Relaxed structures: Fm-3m CaO(100) on I4mm BaSrTi2O6(110) [perovskite (100)]

5 cells of CaO(100) on 2 of BaSrTi2O6(110), with [031] along [1-10]; the film is strained by +4.6% and +4.1% in the plane and −1.8% along its normal. The learned potential PET-MAD placed the film on the substrate, for up to three pairs of terminations. DFT then relaxed up to 6 Å on each side of the interface, with the rest of the substrate held and the rest of the film rigid, and the same atoms of each slab alone.

The interface (10 Ba, 40 Ca, 100 O, 10 Sr and 20 Ti atoms), relaxed in r2SCAN+rVV10:
180
Lattice="5.5627 5.5914 0 -5.6204 5.5914 0 0 0 50.4" pbc="T T F"
Ba -2.823 2.816 7.037
Ba 2.768 2.816 7.037
O -0.051 2.867 7.048
O -2.901 5.625 7.048
O 2.69 5.625 7.048
O -0.08 8.458 7.048
Sr 0 0.008 7.322
Sr -0.028 5.6 7.322
Ti -0.013 2.805 8.944
Ti -2.827 5.598 8.945
Ti 2.765 5.598 8.945
Ti -0.042 8.396 8.944
O 1.347 1.451 8.973
O -1.475 4.235 8.97
O 1.336 4.23 8.988
O 4.117 4.235 8.97
O -1.474 7.025 8.956
O 1.318 7.042 8.973
O 4.118 7.025 8.956
O 1.307 9.822 8.988
Ba -0.02 0.023 11.002
Sr -2.814 2.807 10.998
O -0.078 2.838 10.975
Sr 2.778 2.807 10.998
Ba -0.049 5.615 11.002
O -2.868 5.651 10.975
O 2.723 5.651 10.975
O -0.107 8.43 10.975
O -1.458 1.45 12.926
O 1.331 1.457 12.931
Ti -0.013 2.794 12.931
O -4.268 4.246 12.936
O 1.324 4.246 12.936
O -1.479 4.253 12.931
O 4.112 4.253 12.931
Ti -2.823 5.59 12.931
Ti 2.768 5.59 12.931
O -1.487 7.042 12.926
O 1.302 7.048 12.931
Ti -0.042 8.386 12.931
Sr -0.007 0.007 14.903
Ba -2.834 2.819 14.903
Ba 2.758 2.819 14.903
O -0.063 2.852 14.903
O -2.881 5.64 14.903
Sr -0.036 5.598 14.903
O 2.711 5.64 14.903
O -0.092 8.443 14.903
O -1.458 1.45 16.88
O 1.331 1.457 16.875
Ti -0.013 2.794 16.875
O -4.268 4.246 16.87
O 1.324 4.246 16.87
O -1.479 4.253 16.875
O 4.112 4.253 16.875
Ti -2.823 5.59 16.875
Ti 2.768 5.59 16.875
O -1.487 7.042 16.88
O 1.302 7.048 16.875
Ti -0.042 8.386 16.875
Ba -0.024 0.024 18.847
Sr -2.817 2.803 18.847
O -0.071 2.844 18.847
Sr 2.774 2.803 18.847
O -2.874 5.647 18.847
Ba -0.053 5.615 18.847
O 2.718 5.647 18.847
O -0.099 8.436 18.847
O -1.42 1.46 20.811
O 1.328 1.481 20.817
Ti -0.02 2.779 20.816
O 4.119 4.224 20.81
O -1.491 4.276 20.811
O 1.354 4.262 20.818
Ti -2.809 5.633 20.815
Ti 2.751 5.55 20.814
O -1.514 7.022 20.815
O 1.308 7.03 20.808
Ti -0.038 8.406 20.812
O 1.262 9.818 20.82
Ba -2.841 2.828 22.697
O -0.042 2.971 22.781
O -2.996 5.645 22.781
Sr -0.04 5.626 22.751
O 2.84 5.623 22.782
Sr 5.528 5.6 22.756
O -0.106 8.311 22.785
Ba 2.747 2.826 22.924
O -1.398 1.578 24.659
Ti -0.162 3.161 24.729
O -1.588 4.288 24.658
Ti -3.183 5.536 24.726
Ti 3.049 5.727 24.734
O 1.448 6.972 24.654
Ti 0.025 8.098 24.733
O 1.264 9.681 24.66
O 1.259 1.382 24.777
O 1.3 4.321 24.787
O 4.223 4.289 24.778
O -1.437 6.938 24.786
Ca -2.85 2.841 26.468
O -0.419 3.341 26.822
O -3.379 5.272 26.825
O 3.235 5.987 26.817
O 0.277 7.92 26.819
Ca 0.87 1.526 27.014
Ca 1.425 4.703 27.024
Ca -1.568 6.555 27.023
Ca -1.012 9.732 27.016
O 2.74 2.834 27.267
O 0.509 1.611 29.317
Ca -0.667 3.864 29.267
Ca -3.894 5.025 29.263
O 1.506 5.073 29.319
O -1.645 6.188 29.32
Ca 3.753 6.235 29.265
Ca 0.525 7.395 29.267
O 2.711 8.425 29.283
O -0.651 9.649 29.317
Ca 2.74 2.833 29.425
Ca 0.509 1.716 31.641
O 2.74 2.834 31.641
O -0.621 3.953 31.641
O -3.982 5.071 31.641
Ca 1.61 5.071 31.641
Ca -1.751 6.189 31.641
O 3.841 6.189 31.641
O 0.48 7.307 31.641
Ca 2.711 8.426 31.641
Ca -0.65 9.544 31.641
O 0.509 1.716 33.995
Ca 2.74 2.834 33.995
Ca -0.621 3.953 33.995
Ca -3.982 5.071 33.995
O 1.61 5.071 33.995
O -1.751 6.189 33.995
Ca 3.841 6.189 33.995
Ca 0.48 7.307 33.995
O 2.711 8.426 33.995
O -0.65 9.544 33.995
Ca 0.509 1.716 36.348
O 2.74 2.834 36.348
O -0.621 3.953 36.348
O -3.982 5.071 36.348
Ca 1.61 5.071 36.348
Ca -1.751 6.189 36.348
O 3.841 6.189 36.348
O 0.48 7.307 36.348
Ca 2.711 8.426 36.348
Ca -0.65 9.544 36.348
O 0.509 1.716 38.701
Ca 2.74 2.834 38.701
Ca -0.621 3.953 38.701
Ca -3.982 5.071 38.701
O 1.61 5.071 38.701
O -1.751 6.189 38.701
Ca 3.841 6.189 38.701
Ca 0.48 7.307 38.701
O 2.711 8.426 38.701
O -0.65 9.544 38.701
O 2.735 2.834 41.048
O -0.625 3.952 41.048
O -3.986 5.07 41.048
O 3.836 6.189 41.048
O 0.476 7.307 41.048
Ca 0.51 1.718 41.053
Ca -2.85 2.837 41.053
Ca 1.611 5.073 41.053
Ca -1.749 6.191 41.053
Ca -0.648 9.546 41.053
O 0.507 1.713 43.339
O 1.608 5.068 43.339
O -1.752 6.186 43.339
O 2.709 8.422 43.339
O -0.651 9.541 43.339
Ca 2.738 2.835 43.358
Ca -0.623 3.953 43.358
Ca -3.983 5.072 43.358
Ca 3.839 6.19 43.358
Ca 0.478 7.308 43.358

The strained slab of Fm-3m CaO(100) alone (40 Ca and 40 O atoms), relaxed in r2SCAN+rVV10:
80
Lattice="5.5627 5.5914 0 -5.6204 5.5914 0 0 0 30.24" pbc="T T F"
Ca 0.508 1.716 6.942
Ca 1.609 5.071 6.942
Ca -1.752 6.189 6.942
Ca 2.71 8.426 6.942
Ca -0.651 9.544 6.942
O 2.739 2.833 6.956
O -0.622 3.951 6.956
O -3.982 5.069 6.956
O 3.84 6.188 6.956
O 0.479 7.306 6.956
O 0.508 1.715 9.237
Ca 2.739 2.834 9.247
Ca -0.622 3.952 9.247
Ca -3.982 5.07 9.247
O 1.609 5.07 9.237
O -1.751 6.189 9.237
Ca 3.84 6.188 9.247
Ca 0.479 7.307 9.247
O 2.71 8.425 9.237
O -0.65 9.544 9.237
Ca 0.509 1.716 11.591
O 2.74 2.834 11.591
O -0.621 3.952 11.591
O -3.982 5.07 11.591
Ca 1.61 5.07 11.591
Ca -1.751 6.189 11.591
O 3.841 6.189 11.591
O 0.48 7.307 11.591
Ca 2.711 8.425 11.591
Ca -0.65 9.544 11.591
O 0.509 1.716 13.944
Ca 2.74 2.834 13.944
Ca -0.621 3.952 13.944
Ca -3.982 5.07 13.944
O 1.61 5.07 13.944
O -1.751 6.189 13.944
Ca 3.841 6.189 13.944
Ca 0.48 7.307 13.944
O 2.711 8.425 13.944
O -0.65 9.544 13.944
Ca 0.509 1.716 16.297
O 2.74 2.834 16.297
O -0.621 3.952 16.297
O -3.982 5.07 16.297
Ca 1.61 5.07 16.297
Ca -1.751 6.189 16.297
O 3.841 6.189 16.297
O 0.48 7.307 16.297
Ca 2.711 8.425 16.297
Ca -0.65 9.544 16.297
O 0.509 1.716 18.651
Ca 2.74 2.834 18.651
Ca -0.621 3.952 18.651
Ca -3.982 5.07 18.651
O 1.61 5.07 18.651
O -1.751 6.189 18.651
Ca 3.841 6.189 18.651
Ca 0.48 7.307 18.651
O 2.711 8.425 18.651
O -0.65 9.544 18.651
Ca 0.51 1.718 21.002
Ca -2.85 2.836 21.002
O 2.735 2.833 20.997
O -0.625 3.952 20.997
O -3.986 5.07 20.997
Ca 1.611 5.073 21.002
Ca -1.749 6.191 21.002
O 3.836 6.188 20.997
O 0.476 7.306 20.997
Ca -0.648 9.546 21.002
O 0.507 1.712 23.289
Ca 2.738 2.835 23.307
Ca -0.623 3.953 23.307
Ca -3.983 5.071 23.307
O 1.608 5.067 23.289
O -1.752 6.185 23.289
Ca 3.839 6.189 23.307
Ca 0.478 7.308 23.307
O 2.709 8.422 23.289
O -0.651 9.54 23.289

The interface (10 Ba, 40 Ca, 100 O, 10 Sr and 20 Ti atoms), relaxed in r2SCAN+rVV10:
180
Lattice="5.5627 5.5914 0 -5.6204 5.5914 0 0 0 50.4" pbc="T T F"
O 1.283 1.476 6.899
O -1.562 4.243 6.905
O 1.266 4.208 6.887
O 4.03 4.243 6.905
O -1.569 7.025 6.893
O 4.023 7.025 6.893
O 1.254 7.067 6.899
O 1.237 9.8 6.887
Ti 0.057 2.826 7.003
Ti -2.761 5.622 7.006
Ti 2.831 5.622 7.006
Ti 0.028 8.417 7.003
Sr -2.791 2.828 8.727
Sr 2.8 2.828 8.727
Ba -0.007 0.033 8.806
Ba -0.036 5.625 8.806
O -0.091 2.837 8.863
O -2.889 5.633 8.864
O 2.703 5.633 8.864
O -0.119 8.428 8.863
O 1.296 1.448 10.847
O 1.292 4.233 10.845
O -1.503 4.256 10.836
O 4.089 4.256 10.836
O -1.517 7.027 10.83
O 1.267 7.039 10.847
O 4.075 7.027 10.83
O 1.263 9.825 10.845
Ti 0.034 2.813 10.856
Ti -2.775 5.61 10.857
Ti 2.817 5.61 10.857
Ti 0.005 8.404 10.856
Sr -0.007 0.007 12.802
Ba -2.834 2.819 12.802
Ba 2.758 2.819 12.802
O -0.063 2.852 12.802
O -2.881 5.64 12.802
Sr -0.036 5.598 12.802
O 2.711 5.64 12.802
O -0.092 8.443 12.802
O -1.458 1.45 14.779
O 1.331 1.457 14.773
Ti -0.013 2.794 14.773
O -4.268 4.246 14.768
O 1.324 4.246 14.768
O -1.479 4.253 14.773
O 4.112 4.253 14.773
Ti -2.823 5.59 14.773
Ti 2.768 5.59 14.773
O -1.487 7.042 14.779
O 1.302 7.048 14.773
Ti -0.042 8.386 14.773
Ba -0.024 0.024 16.745
Sr -2.817 2.803 16.745
O -0.071 2.844 16.745
Sr 2.774 2.803 16.745
O -2.874 5.647 16.745
Ba -0.053 5.615 16.745
O 2.718 5.647 16.745
O -0.099 8.436 16.745
O -1.458 1.45 18.712
O 1.331 1.457 18.717
Ti -0.013 2.794 18.717
O -4.268 4.246 18.722
O 1.324 4.246 18.722
O -1.479 4.253 18.717
O 4.112 4.253 18.717
Ti -2.823 5.59 18.717
Ti 2.768 5.59 18.717
O -1.487 7.042 18.712
O 1.302 7.048 18.717
Ti -0.042 8.386 18.717
Ba -2.839 2.825 20.646
Ba 2.752 2.825 20.657
O -0.04 2.873 20.682
Sr -0.046 5.612 20.653
O 2.743 5.615 20.681
Sr 5.54 5.61 20.656
O -2.901 5.657 20.68
O -0.108 8.408 20.681
O -1.409 1.437 22.601
O -1.462 4.277 22.604
O 1.32 6.99 22.605
O 1.271 9.824 22.603
O 1.339 1.471 22.727
Ti -0.065 2.814 22.694
O 1.366 4.237 22.728
O 4.139 4.206 22.724
Ti -2.841 5.599 22.693
Ti 2.72 5.651 22.695
O -1.505 7.026 22.727
Ti -0.058 8.435 22.693
Sr 2.75 2.833 24.301
Sr -2.85 2.834 24.39
Ba -0.039 0.038 24.594
O -0.217 2.934 24.608
O -2.964 5.481 24.608
Ba -0.066 5.629 24.594
O 2.824 5.785 24.609
O 0.068 8.33 24.61
Ca -0.439 3.514 27.04
Ca -3.555 5.252 27.04
Ca 3.407 6.006 27.039
Ca 0.287 7.747 27.039
O 2.706 8.427 26.988
O 0.754 1.587 27.172
O 1.485 4.809 27.174
O -1.638 6.451 27.176
O -0.912 9.668 27.172
Ca 2.732 2.833 27.396
O -0.632 3.881 29.421
O -3.917 5.064 29.42
O 3.764 6.195 29.421
O 0.479 7.379 29.421
Ca 2.705 8.425 29.42
Ca 0.494 1.619 29.46
Ca 1.509 5.08 29.459
Ca -1.661 6.179 29.46
Ca -0.648 9.638 29.46
O 2.732 2.834 29.55
O 0.503 1.715 31.795
Ca 2.734 2.834 31.795
Ca -0.627 3.952 31.795
Ca -3.988 5.07 31.795
O 1.604 5.07 31.795
O -1.757 6.189 31.795
Ca 3.835 6.189 31.795
Ca 0.474 7.307 31.795
O 2.705 8.425 31.795
O -0.656 9.543 31.795
Ca 0.503 1.715 34.148
O 2.734 2.834 34.148
O -0.627 3.952 34.148
O -3.988 5.07 34.148
Ca 1.604 5.07 34.148
Ca -1.757 6.189 34.148
O 3.835 6.189 34.148
O 0.474 7.307 34.148
Ca 2.705 8.425 34.148
Ca -0.656 9.543 34.148
O 0.503 1.715 36.501
Ca 2.734 2.834 36.501
Ca -0.627 3.952 36.501
Ca -3.988 5.07 36.501
O 1.604 5.07 36.501
O -1.757 6.189 36.501
Ca 3.835 6.189 36.501
Ca 0.474 7.307 36.501
O 2.705 8.425 36.501
O -0.656 9.543 36.501
Ca 0.503 1.715 38.854
O 2.734 2.834 38.854
O -0.627 3.952 38.854
O -3.988 5.07 38.854
Ca 1.604 5.07 38.854
Ca -1.757 6.189 38.854
O 3.835 6.189 38.854
O 0.474 7.307 38.854
Ca 2.705 8.425 38.854
Ca -0.656 9.543 38.854
O 0.499 1.715 41.201
Ca 2.735 2.836 41.206
Ca -0.626 3.954 41.206
Ca -3.986 5.073 41.206
O 1.6 5.07 41.201
O -1.761 6.188 41.201
Ca 3.836 6.191 41.206
Ca 0.475 7.309 41.206
O 2.701 8.425 41.201
O -0.66 9.543 41.201
Ca 0.501 1.716 43.511
O 2.732 2.83 43.493
O -0.628 3.949 43.493
O -3.989 5.067 43.493
Ca 1.602 5.071 43.511
Ca -1.758 6.189 43.511
O 3.833 6.185 43.493
O 0.473 7.304 43.493
Ca 2.703 8.426 43.511
Ca -0.657 9.544 43.511
